Relaxed crystal structures

Ge3As2Se6 (R-3m), relaxed in r2SCAN+D4:
{"group": "R-3m", "cell": {"a": 3.868, "c": 57.261}, "sites": [["Ge", "3a", 0, 0, 0], ["Ge", "6c", 0, 0, 0.2753], ["As", "6c", 0, 0, 0.4501], ["Se", "6c", 0, 0, 0.086], ["Se", "6c", 0, 0, 0.1924], ["Se", "6c", 0, 0, 0.3621]]}

HfAsSe (Immm), relaxed in r2SCAN+D4:
{"group": "Immm", "cell": {"a": 3.642, "b": 12.685, "c": 5.194}, "sites": [["Hf", "4g", 0, 0.1314, 0], ["Se", "4h", 0, 0.2109, 0.5], ["As", "4j", 0.5, 0, 0.2627]]}

ZrAsSe (Immm), relaxed in r2SCAN+D4:
{"group": "Immm", "cell": {"a": 3.67, "b": 12.812, "c": 5.221}, "sites": [["Zr", "4g", 0, 0.1319, 0], ["Se", "4h", 0, 0.2102, 0.5], ["As", "4j", 0.5, 0, 0.2626]]}

Zr3As2Se4 (Immm), relaxed in r2SCAN+D4:
{"group": "Immm", "cell": {"a": 3.692, "b": 12.647, "c": 16.091}, "sites": [["Zr", "4g", 0, 0.1328, 0], ["Zr", "8l", 0, 0.1323, 0.3362], ["Se", "4h", 0, 0.2083, 0.5], ["Se", "8l", 0, 0.2096, 0.1668], ["As", "4j", 0.5, 0, 0.0791], ["Se", "4j", 0.5, 0, 0.2509], ["As", "4j", 0.5, 0, 0.4203]]}

Au3AsSe4 (I-42m), relaxed in r2SCAN+D4:
{"group": "I-42m", "cell": {"a": 5.878, "c": 11.713}, "sites": [["As", "2a", 0, 0, 0], ["Au", "2b", 0, 0, 0.5], ["Au", "4d", 0, 0.5, 0.25], ["Se", "8i", 0.2418, 0.2418, 0.122]]}

Bi2As2Se3 (R-3m), relaxed in r2SCAN+D4:
{"group": "R-3m", "cell": {"a": 4.017, "c": 40.409}, "sites": [["Se", "3a", 0, 0, 0], ["Bi", "6c", 0, 0, 0.2842], ["Se", "6c", 0, 0, 0.4226], ["As", "6c", 0, 0, 0.1515]]}

Sb2As2Se3 (R-3m), relaxed in r2SCAN+D4:
{"group": "R-3m", "cell": {"a": 3.935, "c": 40.094}, "sites": [["Se", "3a", 0, 0, 0], ["Sb", "6c", 0, 0, 0.2856], ["Se", "6c", 0, 0, 0.4206], ["As", "6c", 0, 0, 0.151]]}

As2TeSe2 (R-3m), relaxed in r2SCAN+D4:
{"group": "R-3m", "cell": {"a": 3.842, "c": 29.83}, "sites": [["Te", "3a", 0, 0, 0], ["Se", "6c", 0, 0, 0.3907], ["As", "6c", 0, 0, 0.1882]]}

As2PoSe2 (R-3m), relaxed in r2SCAN+D4:
{"group": "R-3m", "cell": {"a": 3.909, "c": 29.879}, "sites": [["Po", "3a", 0, 0, 0], ["Se", "6c", 0, 0, 0.3922], ["As", "6c", 0, 0, 0.1878]]}

As2TeSe2 (R-3m), relaxed in rev-vdW-DF2:
{"group": "R-3m", "cell": {"a": 3.908, "c": 28.094}, "sites": [["Te", "3a", 0, 0, 0], ["Se", "6c", 0, 0, 0.395], ["As", "6c", 0, 0, 0.1896]]}

As2TeSe2 (R3m), relaxed in r2SCAN+D4:
{"group": "R3m", "cell": {"a": 3.865, "c": 28.83}, "sites": [["As", "3a", 0, 0, 0], ["As", "3a", 0, 0, 0.2146], ["Te", "3a", 0, 0, 0.3905], ["Se", "3a", 0, 0, 0.6063], ["Se", "3a", 0, 0, 0.8323]]}

As2TeSe2 (P21/c), relaxed in r2SCAN+D4:
{"group": "P2_1/n", "cell": {"a": 12.523, "b": 10.102, "c": 4.442, "beta": 90.43}, "sites": [["As", "4e", 0.2712, 0.1965, 0.8795], ["As", "4e", 0.4855, 0.3283, 0.3676], ["Se", "4e", 0.406, 0.1248, 0.5258], ["Se", "4e", 0.3469, 0.4064, 0.0232], ["Te", "4e", 0.1234, 0.3054, 0.5293]]}
